Relaxed structures from a DFT study of Mo on Hf's site in a stack of monoclinic HfO2(010) between Mo(110) electrodes

They can include metastable forms and reference structures, such as a clean host or a free molecule. Learned potentials proposed many of the starting structures, and made any amorphous part.

A periodic cell (Hf55Mo76O112), relaxed in r2SCAN:
243
Lattice="10.59 0 0 -1.6816 10.0883 0 0.6864 0.2743 29.7696" pbc="T T T"
Mo 3.668 1.59 -0.002
Mo 1.251 3.581 0.03
Mo 6.823 7.601 0.015
Mo 9.149 2.879 0.059
Mo 1.42 6.294 0.112
Mo 1.699 8.888 0.061
Mo 9.013 0.189 0.157
Mo 6.701 5.003 0.161
Mo 4.97 0.569 2.131
Mo 5.182 3.247 2.15
Mo 2.744 5.283 2.147
Mo 7.626 1.223 2.174
Mo -0.192 1.898 2.235
Mo 2.477 2.581 2.201
Mo 7.933 3.943 2.184
Mo -0.012 4.581 2.198
Mo 5.416 5.92 2.18
Mo 8.176 6.662 2.207
Mo 0.273 7.246 2.193
Mo 3.039 7.967 2.15
Mo 5.721 8.64 2.168
Mo 8.456 9.324 2.2
Mo 0.56 9.974 2.179
Mo 8.879 0.221 4.423
Mo 1.001 0.893 4.408
Mo 3.724 1.575 4.367
Mo 6.437 2.246 4.367
Mo 9.131 2.916 4.411
Mo 1.258 3.582 4.383
Mo 3.98 4.259 4.381
Mo 6.676 4.938 4.399
Mo 9.397 5.596 4.421
Mo 1.505 6.257 4.381
Mo 4.232 6.954 4.373
Mo 6.955 7.617 4.389
Mo -0.942 8.293 4.424
Mo 1.78 8.968 4.356
Mo 4.49 9.634 4.393
Mo 2.727 5.264 6.542
Mo 2.978 7.931 6.528
Mo 4.981 0.539 6.574
Mo 7.681 1.234 6.577
Mo 10.366 1.895 6.637
Mo 2.532 2.592 6.574
Mo 5.212 3.242 6.597
Mo 7.915 3.912 6.621
Mo 0.029 4.588 6.627
Mo 5.479 5.938 6.617
Mo 0.303 7.298 6.611
Mo 5.705 8.611 6.64
Mo 0.543 9.983 6.577
Mo 8.153 6.621 6.663
Mo 8.422 9.3 6.654
Mo 4.021 6.979 8.625
Mo 1.107 0.92 8.714
Mo 3.747 1.522 8.718
Mo 1.4 3.533 8.721
Mo 1.797 8.95 8.7
Mo 8.775 0.187 8.8
Mo 6.421 2.244 8.838
Mo 9.066 2.871 8.802
Mo 3.984 4.308 8.798
Mo 6.599 5.026 8.779
Mo 9.492 5.567 8.768
Mo -0.931 8.3 8.807
Mo 4.566 9.663 8.758
Mo 1.438 6.153 8.94
Mo 7.059 7.616 8.943
O 3.463 8.553 10.231
O 9.463 4.18 10.426
O 0.461 9.207 10.375
O 9.087 1.434 10.526
O 3.656 1.519 10.735
O 4.286 4.049 10.725
O 6.617 6.263 10.658
O 1.497 6.453 10.963
Mo 5.346 2.497 11.068
Hf 0.014 2.646 11.338
Hf 4.982 7.478 11.268
Hf -0.234 7.408 11.385
Hf 7.896 4.871 11.615
Hf 2.699 4.89 11.731
Hf 2.096 9.838 11.758
Hf 7.456 9.882 11.79
O 5.554 0.809 12.219
O 0.258 0.836 12.3
O 9.635 5.879 12.426
O 4.383 5.994 12.402
O 6.578 3.515 12.499
O 1.314 3.557 12.654
O 6.016 8.545 12.667
O 8.648 8.487 12.817
O 9.276 3.427 12.873
O 0.73 8.512 12.852
O 3.323 8.517 12.922
O 3.875 3.619 13.082
O 8.137 0.848 13.213
O 2.873 0.835 13.271
O 7.144 5.881 13.258
O 1.903 5.867 13.408
Hf 4.682 9.894 13.843
Hf 5.381 4.845 13.867
Hf 0.118 4.882 13.903
Hf -0.574 9.873 13.889
Hf 8.056 2.588 14.304
Hf 7.273 7.604 14.307
Hf 2.765 2.584 14.37
Hf 2 7.636 14.366
O 0.964 1.552 14.912
O 6.263 1.564 14.883
O 5.429 6.625 14.93
O 0.126 6.636 14.96
O 8.684 9.025 15.347
O 6.827 3.979 15.374
O 9.474 3.992 15.377
O 3.404 9.047 15.404
O 6.045 9.025 15.387
O 1.522 3.972 15.45
O 4.215 4.007 15.487
O 0.739 9.038 15.47
O 8.928 1.569 15.827
O 3.655 1.567 15.882
O 2.811 6.615 15.928
O 8.098 6.601 15.852
Hf 0.122 2.598 16.473
Hf 5.432 2.592 16.474
Hf -0.706 7.647 16.495
Hf 4.598 7.633 16.484
Hf 2.85 4.837 16.936
Hf 8.129 4.842 16.9
Hf 2.026 9.889 16.932
Hf 7.303 9.891 16.887
O 10.749 0.837 17.524
O 5.468 0.845 17.555
O 4.611 5.892 17.578
O 9.89 5.881 17.551
O 6.722 3.466 17.926
O 5.883 8.509 17.937
O 1.422 3.453 17.957
O 9.363 3.45 18.021
O 0.588 8.498 17.969
O 8.517 8.506 18.023
O 4.081 3.452 18.083
O 3.237 8.508 18.069
O 8.104 0.834 18.427
O 7.255 5.883 18.438
O 2.816 0.836 18.458
O 1.969 5.878 18.475
Hf 5.494 4.849 19.081
Hf 0.199 4.854 19.069
Hf -0.641 9.9 19.063
Hf 4.657 9.889 19.076
Hf 2.785 2.592 19.522
Hf 8.087 2.586 19.494
Hf 1.94 7.633 19.522
Hf 7.233 7.631 19.498
O 1.015 1.56 20.123
O 6.317 1.555 20.143
O 0.166 6.607 20.136
O 5.464 6.603 20.151
O 9.503 3.984 20.525
O 8.658 9.019 20.52
O 1.567 3.987 20.639
O 4.216 3.99 20.585
O 6.864 3.979 20.62
O 0.712 9.028 20.639
O 3.367 9.026 20.569
O 6.009 9.017 20.636
O 8.974 1.552 21.008
O 8.108 6.596 21.032
O 3.661 1.568 21.064
O 2.812 6.602 21.074
Hf 0.152 2.606 21.655
Hf 5.451 2.595 21.667
Hf -0.72 7.642 21.658
Hf 4.582 7.622 21.688
Hf 2.874 4.849 22.125
Hf 8.151 4.842 22.091
Hf 2.006 9.884 22.1
Hf 7.296 9.889 22.073
O 5.463 0.843 22.735
O 10.767 0.823 22.683
O 9.929 5.865 22.694
O 4.65 5.867 22.752
O 6.759 3.447 23.133
O 9.392 3.428 23.14
O 1.477 3.474 23.141
O 0.552 8.515 23.149
O 3.198 8.5 23.246
O 5.837 8.492 23.177
O 8.487 8.482 23.176
O 4.121 3.46 23.27
O 8.105 0.793 23.613
O 2.888 0.789 23.694
O 2.025 5.891 23.7
O 7.296 5.877 23.677
Hf 0.215 4.879 24.231
Hf -0.703 9.903 24.243
Hf 5.541 4.83 24.297
Hf 4.596 9.902 24.264
Hf 2.855 2.568 24.687
Hf 8.175 2.558 24.654
Hf 1.855 7.664 24.712
Hf 7.189 7.659 24.687
O 1.083 1.603 25.172
O 0.092 6.647 25.248
O 6.42 1.506 25.362
O 5.414 6.593 25.36
O 9.532 4.003 25.575
O 8.526 9.069 25.649
O 6.943 3.889 25.791
O 4.32 4.035 25.84
O 3.233 9.066 25.781
O 1.627 3.932 25.908
O 0.566 8.985 25.876
O 5.878 8.989 25.893
O 9.253 1.494 26.09
O 3.89 1.677 26.25
O 2.697 6.656 26.337
O 7.999 6.685 26.31
Hf 4.453 7.666 26.806
Hf 0.353 2.557 26.895
Hf 9.741 7.686 26.867
Hf 5.702 2.561 26.99
Hf 8.299 4.831 27.161
Hf 2.975 4.854 27.2
Hf 1.581 10.14 27.228
Hf 7.015 10.055 27.213
O 1.519 1.019 27.607
O 10.053 5.825 27.627
O 7.221 1.318 27.914
O 9.352 3.262 27.927
O 4.549 5.996 28.061
O 6.649 4.1 28.304
O 8.535 9.051 28.308
O 4.976 0.336 28.39
Mo 1.73 1.28 29.636
Mo 4.607 4.464 29.649
Mo 10.084 6.005 29.616
Mo 5.066 9.974 29.558
Mo 5.011 7.287 29.717
Mo -0.258 8.565 29.708
Mo 7.204 2.481 29.755

A periodic cell (Hf56Mo75O112), relaxed in r2SCAN:
243
Lattice="10.59 0 0 -1.6816 10.0883 0 0.6864 0.2743 29.7696" pbc="T T T"
Mo 3.612 1.557 0.005
Mo 1.18 3.541 0.018
Mo 6.743 7.563 0.022
Mo 9.071 2.832 0.061
Mo 1.33 6.262 0.126
Mo 1.615 8.843 0.083
Mo 8.935 0.154 0.181
Mo 6.629 4.947 0.16
Mo 4.875 0.522 2.154
Mo 7.53 1.174 2.181
Mo 10.315 1.861 2.248
Mo 2.392 2.53 2.207
Mo 5.083 3.206 2.164
Mo 7.833 3.899 2.188
Mo -0.104 4.534 2.213
Mo 2.65 5.226 2.167
Mo 5.319 5.877 2.187
Mo 8.077 6.618 2.213
Mo 0.179 7.198 2.212
Mo 2.942 7.926 2.163
Mo 5.623 8.588 2.176
Mo 8.37 9.282 2.22
Mo 0.469 9.93 2.19
Mo 8.778 0.171 4.416
Mo 0.912 0.846 4.42
Mo 3.611 1.52 4.404
Mo 6.324 2.199 4.383
Mo 9.036 2.861 4.421
Mo 1.168 3.537 4.416
Mo 3.861 4.2 4.396
Mo 6.567 4.877 4.4
Mo 9.295 5.54 4.426
Mo 1.417 6.218 4.398
Mo 4.126 6.894 4.388
Mo 6.84 7.564 4.384
Mo -1.038 8.25 4.438
Mo 1.675 8.909 4.379
Mo 4.373 9.592 4.411
Mo 4.826 0.473 6.612
Mo 7.56 1.197 6.59
Mo 10.242 1.843 6.633
Mo 2.398 2.515 6.639
Mo 5.107 3.199 6.631
Mo 7.816 3.89 6.635
Mo -0.053 4.542 6.622
Mo 2.632 5.206 6.594
Mo 5.341 5.882 6.623
Mo 8.014 6.534 6.639
Mo 0.174 7.216 6.601
Mo 2.863 7.875 6.571
Mo 5.58 8.573 6.601
Mo 8.304 9.259 6.644
Mo 0.429 9.931 6.674
Mo 6.32 2.16 8.691
Mo 3.959 6.939 8.679
Mo 1.616 8.796 8.723
Mo 8.626 0.114 8.787
Mo 9.11 2.794 8.758
Mo 1.302 3.415 8.754
Mo 9.391 5.553 8.753
Mo 6.828 7.51 8.834
Mo 9.406 8.157 8.754
Mo 4.456 9.631 8.767
Mo 1.096 0.755 8.938
Mo 3.749 1.58 8.932
Mo 3.861 4.2 8.9
Mo 6.413 4.923 8.883
Mo 1.362 6.196 8.946
O 2.754 0.211 10.162
O 3.463 8.535 10.311
O 9.225 1.372 10.434
O 6.958 3.443 10.359
O 9.496 4.177 10.379
O -1.229 9.209 10.551
O 6.667 6.247 10.659
O 1.398 6.357 10.971
Hf 5.066 7.497 11.273
Hf 0.047 2.668 11.363
Hf 5.333 2.739 11.359
Hf -0.274 7.51 11.386
Hf 2.746 4.948 11.598
Hf 7.985 4.872 11.68
Hf 7.631 9.829 11.727
Hf 2.32 9.888 11.735
O 5.542 0.959 12.335
O 4.464 5.943 12.352
O 9.693 5.929 12.406
O 0.233 0.962 12.472
O 1.404 3.598 12.63
O 0.867 8.6 12.692
O 6.142 8.577 12.651
O 4.051 3.536 12.816
O 6.679 3.591 12.826
O 9.335 3.496 12.858
O 3.483 8.542 12.926
O 8.769 8.48 12.924
O 2.935 0.933 13.154
O 8.196 0.906 13.171
O 7.216 5.969 13.269
O 2.027 5.894 13.386
Hf 0.211 4.94 13.881
Hf 5.47 4.952 13.903
Hf -0.465 9.932 13.871
Hf 4.83 9.936 13.863
Hf 2.839 2.645 14.297
Hf 8.118 2.631 14.305
Hf 2.104 7.67 14.327
Hf 7.374 7.679 14.336
O 6.383 1.582 14.94
O 0.21 6.705 14.904
O 5.503 6.706 14.94
O 1.132 1.586 14.952
O 1.59 4.026 15.415
O 4.24 4.036 15.356
O 9.551 4.041 15.354
O 0.849 9.078 15.406
O 3.494 9.092 15.398
O 6.135 9.088 15.394
O 8.785 9.096 15.38
O 6.881 4.039 15.452
O 3.746 1.609 15.805
O 9.04 1.605 15.814
O 8.187 6.647 15.857
O 2.875 6.667 15.904
Hf 0.199 2.642 16.454
Hf 5.492 2.641 16.465
Hf -0.621 7.689 16.477
Hf 4.661 7.691 16.498
Hf 2.898 4.888 16.916
Hf 8.199 4.882 16.91
Hf 2.098 9.945 16.899
Hf 7.391 9.948 16.9
O 10.811 0.896 17.543
O 4.673 5.917 17.541
O 9.978 5.922 17.53
O 5.518 0.9 17.552
O 1.483 3.502 17.936
O 0.659 8.55 17.934
O 5.949 8.552 17.936
O 4.129 3.497 18.029
O 6.776 3.492 17.953
O 9.425 3.494 18.013
O 8.592 8.543 18.023
O 3.298 8.554 18.053
O 2.871 0.885 18.423
O 8.155 0.88 18.42
O 7.313 5.922 18.43
O 2.032 5.92 18.452
Hf 0.256 4.888 19.064
Hf 5.548 4.883 19.071
Hf -0.578 9.932 19.058
Hf 4.713 9.931 19.073
Hf 2.837 2.628 19.503
Hf 8.137 2.63 19.49
Hf 1.995 7.674 19.509
Hf 7.289 7.671 19.493
O 1.078 1.592 20.119
O 6.371 1.585 20.146
O 0.218 6.646 20.119
O 5.51 6.638 20.132
O 9.55 4.017 20.516
O 8.707 9.052 20.515
O 1.613 4.021 20.621
O 4.26 4.013 20.553
O 6.905 4.016 20.617
O 6.055 9.048 20.628
O 0.762 9.06 20.622
O 3.414 9.056 20.554
O 3.706 1.594 21.043
O 9.021 1.58 20.999
O 8.151 6.625 21.023
O 2.854 6.63 21.055
Hf 0.191 2.63 21.646
Hf 5.487 2.62 21.659
Hf 4.622 7.647 21.677
Hf -0.68 7.666 21.651
Hf 2.906 4.879 22.118
Hf 8.185 4.872 22.091
Hf 2.041 9.915 22.096
Hf 7.334 9.919 22.071
O 10.8 0.849 22.679
O 5.492 0.866 22.729
O 4.682 5.887 22.734
O 9.964 5.889 22.687
O 1.507 3.495 23.128
O 6.789 3.465 23.123
O 9.422 3.451 23.133
O 0.58 8.537 23.141
O 3.223 8.52 23.228
O 5.864 8.51 23.171
O 8.515 8.504 23.168
O 4.145 3.482 23.253
O 8.13 0.81 23.605
O 2.912 0.812 23.683
O 2.051 5.911 23.686
O 7.318 5.898 23.665
Hf 0.239 4.89 24.232
Hf -0.681 9.917 24.243
Hf 5.562 4.841 24.29
Hf 4.617 9.911 24.262
Hf 8.192 2.574 24.645
Hf 2.872 2.588 24.68
Hf 1.878 7.681 24.709
Hf 7.211 7.677 24.683
O 1.104 1.616 25.172
O 6.429 1.523 25.347
O 0.114 6.653 25.251
O 5.43 6.599 25.352
O 9.545 4.011 25.57
O 8.548 9.075 25.643
O 6.947 3.908 25.766
O 4.317 4.037 25.824
O 3.262 9.057 25.762
O 1.629 3.949 25.884
O 0.579 8.992 25.869
O 5.894 8.993 25.89
O 9.25 1.498 26.09
O 3.885 1.676 26.255
O 2.7 6.662 26.338
O 8.005 6.69 26.303
Hf 4.465 7.653 26.802
Hf 0.356 2.575 26.894
Hf 9.744 7.683 26.868
Hf 5.701 2.576 26.974
Hf 8.297 4.829 27.159
Hf 2.966 4.855 27.203
Hf 6.998 10.072 27.224
Hf 1.537 10.163 27.242
O 1.459 0.995 27.61
O 10.039 5.825 27.64
O 7.16 1.281 27.91
O 9.342 3.25 27.918
O 4.544 5.963 28.049
O 6.667 4.053 28.271
O 8.476 9.01 28.317
O 3.234 10.347 28.418
Mo 10.003 5.967 29.642
Mo 4.998 9.931 29.564
Mo 1.66 1.243 29.651
Mo 4.499 4.438 29.689
Mo 4.923 7.238 29.731
Mo -0.351 8.535 29.724
Mo 7.099 2.443 29.763
